Relaxed structures from a DFT study of Ti on Ga's site at the prismatic stacking fault on (11-20) in GaN (P63mc)

They can include metastable forms and reference structures, such as a clean host or a free molecule. Learned potentials proposed many of the starting structures, and made any amorphous part.

A guest at one site (Ga119N120Ti, charge +1), relaxed in r2SCAN:
240
Lattice="10.3685 0 0 0 11.0286 0 -2.5921 0 24.0629" pbc="T T T"
Ti 0.012 0.919 0.731
N 3.215 0.92 0.731
Ga 5.181 0.92 0.732
N 8.448 0.92 0.731
N 0.631 4.596 0.731
Ga 2.588 4.599 0.732
N 5.813 4.596 0.731
Ga 7.763 4.6 0.732
Ga -0.011 6.439 0.732
N 3.222 6.434 0.731
Ga 5.176 6.436 0.732
N 8.406 6.434 0.731
N 0.624 10.119 0.731
Ga 2.613 10.098 0.732
N 5.817 10.112 0.731
Ga 7.761 10.084 0.731
N 0.624 1.833 2.314
Ga 2.613 1.844 2.335
N 5.817 1.836 2.321
Ga 7.762 1.851 2.349
Ga -0.016 3.707 2.33
N 3.221 3.678 2.324
Ga 5.179 3.682 2.327
N 8.407 3.679 2.324
Ga 2.588 7.348 2.327
Ga 7.765 7.346 2.328
N 0.632 7.351 2.323
N 5.814 7.352 2.324
N 3.221 9.191 2.324
Ga 5.179 9.188 2.33
N 8.407 9.191 2.325
Ga -0.016 9.172 2.351
Ga -0.015 0.906 3.95
N 3.222 0.921 3.916
Ga 5.18 0.916 3.925
N 8.408 0.92 3.916
N 0.634 4.593 3.916
Ga 2.589 4.599 3.925
N 5.815 4.594 3.915
Ga 7.766 4.601 3.926
Ga -0.008 6.433 3.925
N 3.224 6.435 3.915
Ga 5.177 6.433 3.922
N 8.409 6.436 3.915
N 0.633 10.108 3.916
Ga 2.589 10.108 3.924
N 5.814 10.108 3.916
Ga 7.764 10.107 3.926
N 0.635 1.836 5.508
Ga 2.59 1.844 5.518
N 5.817 1.835 5.508
Ga 7.768 1.844 5.521
Ga -0.007 3.675 5.517
N 3.225 3.68 5.509
Ga 5.179 3.675 5.515
N 8.41 3.68 5.508
N 0.635 7.349 5.509
N 5.818 7.349 5.508
Ga 2.589 7.355 5.515
Ga 7.77 7.355 5.516
Ga -0.006 9.184 5.522
N 3.226 9.194 5.508
Ga 5.179 9.186 5.517
N 8.411 9.194 5.508
Ga -0.007 0.907 7.106
N 3.227 0.927 7.099
Ga 5.178 0.907 7.102
N 8.412 0.927 7.099
N 0.636 4.587 7.098
Ga 2.587 4.608 7.102
N 5.82 4.587 7.099
Ga 7.769 4.609 7.102
Ga -0.006 6.421 7.102
N 3.228 6.442 7.099
Ga 5.178 6.422 7.101
N 8.412 6.442 7.099
N 0.636 10.102 7.099
Ga 2.587 10.121 7.102
N 5.819 10.102 7.099
Ga 7.769 10.121 7.102
N 0.648 1.834 8.681
N 5.832 1.834 8.681
Ga 2.592 1.858 8.702
Ga 7.775 1.858 8.703
Ga -0.001 3.658 8.702
N 3.24 3.681 8.681
Ga 5.184 3.658 8.701
N 8.424 3.681 8.681
N 0.648 7.348 8.681
N 5.832 7.348 8.681
Ga 2.592 7.372 8.701
Ga 7.776 7.372 8.701
Ga -0.001 9.171 8.703
N 3.24 9.196 8.681
Ga 5.184 9.171 8.702
N 8.424 9.196 8.681
Ga 0.007 0.934 10.248
Ga 5.192 0.934 10.248
N 3.25 0.975 10.249
N 8.435 0.975 10.249
N 0.658 4.54 10.249
N 5.842 4.54 10.249
Ga 2.6 4.581 10.248
Ga 7.784 4.581 10.248
Ga 0.007 6.449 10.248
Ga 5.192 6.448 10.248
N 3.25 6.49 10.249
N 8.434 6.49 10.249
N 0.658 10.055 10.249
Ga 2.6 10.095 10.248
N 5.842 10.054 10.249
Ga 7.784 10.095 10.248
Ga 2.6 0.934 12.099
Ga 7.784 0.934 12.099
N 0.659 0.975 12.094
N 5.843 0.975 12.094
N 3.25 4.54 12.094
N 8.435 4.54 12.094
Ga 0.008 4.581 12.099
Ga 5.192 4.581 12.099
Ga 2.6 6.448 12.099
Ga 7.784 6.448 12.099
N 0.658 6.49 12.094
N 5.843 6.49 12.094
Ga 0.008 10.095 12.099
N 3.251 10.054 12.094
Ga 5.192 10.095 12.099
N 8.435 10.054 12.094
Ga 0.001 1.858 13.645
Ga 5.185 1.857 13.645
Ga 2.593 3.658 13.645
Ga 7.777 3.658 13.645
Ga 0.001 7.372 13.645
Ga 5.185 7.372 13.645
Ga 2.593 9.172 13.645
Ga 7.777 9.172 13.645
N 3.241 1.834 13.662
N 8.426 1.834 13.662
N 0.649 3.681 13.661
N 5.834 3.681 13.661
N 3.241 7.348 13.662
N 8.426 7.348 13.661
N 0.649 9.195 13.661
N 5.834 9.195 13.661
N 0.638 0.927 15.243
Ga 2.588 0.907 15.245
N 5.822 0.927 15.243
Ga 7.773 0.907 15.244
Ga -0.004 4.608 15.245
N 3.23 4.588 15.243
Ga 5.18 4.608 15.245
N 8.414 4.588 15.243
N 0.638 6.442 15.243
Ga 2.588 6.422 15.245
N 5.822 6.442 15.243
Ga 7.773 6.422 15.245
Ga -0.004 10.122 15.245
N 3.23 10.102 15.243
Ga 5.18 10.122 15.245
N 8.414 10.102 15.243
Ga -0.001 1.842 16.829
N 3.229 1.835 16.834
Ga 5.182 1.842 16.828
N 8.414 1.836 16.834
N 0.637 3.679 16.834
Ga 2.59 3.673 16.83
N 5.821 3.679 16.834
Ga 7.774 3.674 16.829
N 3.229 7.35 16.834
N 8.414 7.35 16.834
Ga -0.002 7.356 16.83
Ga 5.182 7.356 16.83
N 0.637 9.194 16.834
Ga 2.59 9.187 16.829
N 5.821 9.194 16.834
Ga 7.774 9.187 16.828
N 0.635 0.92 18.427
Ga 2.588 0.917 18.419
N 5.82 0.92 18.427
Ga 7.772 0.917 18.416
N -1.956 4.594 18.428
Ga -0.003 4.598 18.42
N 3.227 4.594 18.427
Ga 5.18 4.598 18.419
N 0.636 6.435 18.427
Ga 2.589 6.432 18.421
N 5.82 6.435 18.427
Ga 7.772 6.432 18.419
N -1.956 10.109 18.427
Ga -0.003 10.111 18.42
N 3.227 10.108 18.427
Ga 5.18 10.111 18.419
N -1.957 1.839 20.019
Ga -0.002 1.841 20.008
N 3.225 1.838 20.019
Ga 5.176 1.841 20.005
N 0.633 3.677 20.019
Ga 2.587 3.677 20.011
N 5.817 3.677 20.019
Ga 7.769 3.678 20.009
N -1.958 7.351 20.019
Ga -0.004 7.352 20.011
N 3.226 7.352 20.019
Ga 5.178 7.353 20.011
N 0.634 9.191 20.019
Ga 2.587 9.188 20.01
N 5.818 9.191 20.019
Ga 7.771 9.186 20.005
N 0.63 0.919 21.61
Ga 2.588 0.917 21.601
N 5.816 0.919 21.61
Ga 7.761 0.907 21.576
N -1.959 4.594 21.61
Ga -0.003 4.598 21.601
N 3.223 4.595 21.611
Ga 5.174 4.6 21.599
N 0.632 6.434 21.611
Ga 2.585 6.434 21.604
N 5.817 6.434 21.611
Ga 7.769 6.434 21.6
N -1.959 10.109 21.61
Ga -0.003 10.107 21.602
N 3.222 10.109 21.61
Ga 5.172 10.106 21.6
N -1.968 1.833 23.212
Ga 0.021 1.843 23.19
N 3.225 1.837 23.205
Ga 5.169 1.851 23.177
N 0.629 3.678 23.203
Ga 2.587 3.682 23.199
N 5.814 3.678 23.203
Ga 7.76 3.707 23.195
Ga -0.004 7.348 23.199
Ga 5.173 7.346 23.198
N -1.96 7.351 23.203
N 3.222 7.353 23.203
N 0.629 9.191 23.202
Ga 2.587 9.188 23.195
N 5.815 9.19 23.201
Ga 7.761 9.172 23.175

A guest at one site (Ga119N120Ti, charge +1), relaxed in r2SCAN:
240
Lattice="10.3685 0 0 0 11.0286 0 -2.5921 0 24.0629" pbc="T T T"
Ga -0.005 0.917 0.739
N 3.223 0.919 0.733
N 8.406 0.919 0.732
N 0.633 4.594 0.73
N 5.809 4.59 0.722
Ga 7.798 4.601 0.744
Ga -0.005 6.439 0.735
N 3.223 6.436 0.732
N 8.406 6.435 0.732
Ga 5.169 6.465 0.739
N 0.63 10.11 0.732
Ga 2.581 10.103 0.737
N 5.817 10.109 0.731
Ga 7.773 10.105 0.736
Ga 5.169 0.901 0.76
Ga 2.578 4.608 0.757
N 0.631 1.838 2.324
Ga 2.581 1.835 2.334
N 5.818 1.837 2.325
Ga 7.774 1.836 2.333
Ga -0.004 3.674 2.333
N 3.224 3.676 2.325
N 8.407 3.677 2.325
N 0.631 7.352 2.324
Ga 2.582 7.357 2.335
N 5.818 7.351 2.325
Ga 7.774 7.355 2.333
Ga -0.006 9.191 2.33
N 3.226 9.192 2.324
Ga 5.177 9.191 2.334
N 8.409 9.192 2.324
Ga 5.17 3.664 2.358
Ga -0.005 0.916 3.925
N 3.227 0.921 3.915
Ga 5.179 0.914 3.93
N 8.41 0.921 3.916
N 0.633 4.594 3.915
Ga 2.584 4.6 3.929
N 5.819 4.595 3.915
Ga 7.775 4.599 3.927
Ga -0.005 6.433 3.923
N 3.226 6.435 3.915
Ga 5.177 6.434 3.925
N 8.41 6.435 3.916
N 0.634 10.108 3.915
Ga 2.586 10.111 3.924
N 5.819 10.107 3.916
Ga 7.773 10.11 3.923
N 0.636 1.835 5.509
Ga 2.588 1.841 5.516
N 5.82 1.836 5.509
Ga 7.774 1.841 5.515
Ga -0.003 3.673 5.516
N 3.228 3.679 5.509
Ga 5.181 3.672 5.519
N 8.412 3.679 5.509
N 0.636 7.349 5.509
N 5.82 7.349 5.508
Ga 2.588 7.357 5.516
Ga 7.774 7.357 5.515
Ga -0.003 9.188 5.514
N 3.228 9.194 5.509
Ga 5.181 9.187 5.516
N 8.412 9.194 5.509
Ga -0.004 0.907 7.1
N 3.23 0.927 7.1
Ga 5.18 0.907 7.101
N 8.414 0.927 7.1
N 0.637 4.588 7.099
Ga 2.587 4.608 7.101
N 5.822 4.588 7.1
Ga 7.773 4.608 7.101
Ga -0.004 6.422 7.1
N 3.229 6.442 7.099
Ga 5.18 6.422 7.101
N 8.414 6.442 7.1
N 0.637 10.102 7.099
Ga 2.587 10.122 7.1
N 5.822 10.102 7.099
Ga 7.772 10.122 7.1
N 0.649 1.834 8.681
N 5.833 1.834 8.681
Ga 2.593 1.857 8.7
Ga 7.777 1.857 8.7
Ga 0.001 3.657 8.7
N 3.241 3.681 8.682
Ga 5.185 3.658 8.7
N 8.426 3.681 8.681
N 0.649 7.348 8.681
N 5.833 7.348 8.681
Ga 2.593 7.372 8.7
Ga 7.777 7.372 8.7
Ga 0.001 9.172 8.7
N 3.241 9.196 8.681
Ga 5.185 9.172 8.7
N 8.426 9.196 8.681
Ga 0.008 0.934 10.246
Ga 5.193 0.934 10.246
N 3.251 0.975 10.249
N 8.435 0.975 10.249
N 0.659 4.54 10.249
N 5.843 4.54 10.249
Ga 2.6 4.581 10.246
Ga 7.785 4.581 10.246
Ga 0.008 6.449 10.246
Ga 5.193 6.449 10.246
N 3.251 6.49 10.249
N 8.435 6.49 10.249
N 0.659 10.054 10.249
Ga 2.6 10.095 10.246
N 5.843 10.054 10.249
Ga 7.785 10.095 10.246
Ga 2.6 0.934 12.097
Ga 7.785 0.934 12.097
N 0.659 0.975 12.094
N 5.843 0.975 12.094
N 3.251 4.54 12.094
N 8.435 4.54 12.094
Ga 0.008 4.581 12.097
Ga 5.193 4.581 12.097
Ga 2.6 6.449 12.097
Ga 7.785 6.449 12.097
N 0.659 6.49 12.094
N 5.843 6.49 12.094
Ga 0.008 10.095 12.097
N 3.251 10.054 12.094
Ga 5.193 10.095 12.097
N 8.435 10.054 12.094
Ga 0.001 1.857 13.643
Ga 5.185 1.857 13.643
Ga 2.593 3.658 13.643
Ga 7.777 3.658 13.643
Ga 0.001 7.372 13.643
Ga 5.185 7.372 13.643
Ga 2.593 9.172 13.643
Ga 7.777 9.172 13.644
N 3.241 1.834 13.662
N 8.425 1.834 13.662
N 0.649 3.681 13.662
N 5.833 3.681 13.662
N 3.241 7.348 13.662
N 8.425 7.348 13.662
N 0.649 9.196 13.662
N 5.833 9.196 13.662
N 0.637 0.927 15.244
Ga 2.588 0.907 15.242
N 5.822 0.927 15.244
Ga 7.772 0.907 15.243
Ga -0.005 4.608 15.242
N 3.23 4.588 15.244
Ga 5.181 4.608 15.242
N 8.413 4.588 15.244
N 0.637 6.442 15.244
Ga 2.587 6.422 15.243
N 5.821 6.442 15.243
Ga 7.772 6.422 15.243
Ga -0.005 10.122 15.243
N 3.23 10.102 15.244
Ga 5.18 10.122 15.243
N 8.414 10.102 15.244
Ga -0.004 1.841 16.828
N 3.228 1.836 16.834
Ga 5.182 1.841 16.828
N 8.412 1.835 16.834
N 0.636 3.679 16.834
Ga 2.589 3.672 16.824
N 5.82 3.679 16.834
Ga 7.773 3.673 16.827
N 3.228 7.349 16.835
N 8.412 7.349 16.835
Ga -0.004 7.357 16.827
Ga 5.182 7.357 16.828
N 0.636 9.194 16.834
Ga 2.589 9.187 16.827
N 5.82 9.194 16.834
Ga 7.774 9.188 16.829
N 0.635 0.921 18.428
Ga 2.587 0.914 18.413
N 5.818 0.921 18.428
Ga 7.772 0.916 18.418
N -1.959 4.594 18.428
Ga -0.008 4.6 18.414
N 3.227 4.595 18.428
Ga 5.182 4.599 18.417
N 0.634 6.435 18.428
Ga 2.585 6.434 18.418
N 5.818 6.435 18.427
Ga 7.771 6.434 18.42
N -1.958 10.108 18.428
Ga -0.006 10.111 18.419
N 3.227 10.108 18.427
Ga 5.181 10.11 18.42
N -1.961 1.838 20.019
Ga -0.011 1.835 20.009
N 3.225 1.837 20.018
Ga 5.181 1.836 20.01
N 0.632 3.676 20.018
Ga 2.578 3.664 19.985
N 5.815 3.677 20.018
Ga 7.773 3.674 20.01
N -1.961 7.352 20.02
Ga -0.01 7.357 20.008
N 3.226 7.351 20.019
Ga 5.182 7.355 20.01
N 0.633 9.192 20.019
Ga 2.585 9.191 20.009
N 5.816 9.192 20.019
Ga 7.77 9.191 20.013
N 0.631 0.919 21.61
Ga 2.577 0.901 21.583
N 5.814 0.919 21.611
Ga 7.772 0.917 21.604
N -1.959 4.594 21.613
Ga -0.014 4.608 21.586
N 3.217 4.59 21.621
Ga 5.206 4.601 21.599
N 0.631 6.436 21.611
N 5.814 6.435 21.611
Ga 7.772 6.439 21.608
Ga 2.577 6.465 21.604
N -1.962 10.11 21.611
Ga -0.011 10.103 21.606
N 3.225 10.109 21.612
Ga 5.181 10.105 21.607
N -1.959 1.84 23.203
Ga -0.014 1.812 23.203
N 3.217 1.848 23.203
Ga 5.206 1.827 23.203
N 0.672 3.677 23.203
Ti 2.605 3.676 23.203
N 5.808 3.677 23.203
Ga 7.774 3.677 23.203
N -1.963 7.353 23.203
Ga -0.013 7.357 23.203
N 3.224 7.353 23.203
Ga 5.18 7.356 23.203
N 0.631 9.191 23.203
Ga 2.582 9.196 23.203
N 5.815 9.191 23.203
Ga 7.768 9.193 23.203
